Relaxed crystal structures

CaMgAlCN (P3m1), relaxed in r2SCAN:
{"group": "P3m1", "cell": {"a": 3.507, "c": 6.108}, "sites": [["Ca", "1a", 0, 0, 0], ["C", "1b", "1/3", "2/3", 0.272], ["Al", "1c", "2/3", "1/3", 0.365], ["Mg", "1b", "1/3", "2/3", 0.6404], ["N", "1c", "2/3", "1/3", 0.7083]]}

CaBeBCN (Fmmm), relaxed in r2SCAN:
{"group": "Fmmm", "cell": {"a": 7.489, "b": 7.94, "c": 7.143}, "sites": [["Ca", "8f", 0.25, 0.25, 0.25], ["B", "8g", 0.1317, 0, 0], ["N", "8g", 0.3263, 0, 0], ["C", "8h", 0, 0.1571, 0], ["Be", "8h", 0, 0.371, 0]]}

CaBeAlCN (P3m1), relaxed in r2SCAN:
{"group": "P3m1", "cell": {"a": 3.231, "c": 6.124}, "sites": [["Ca", "1a", 0, 0, 0], ["C", "1b", "1/3", "2/3", 0.2683], ["Be", "1c", "2/3", "1/3", 0.316], ["Al", "1b", "1/3", "2/3", 0.5877], ["N", "1c", "2/3", "1/3", 0.6986]]}
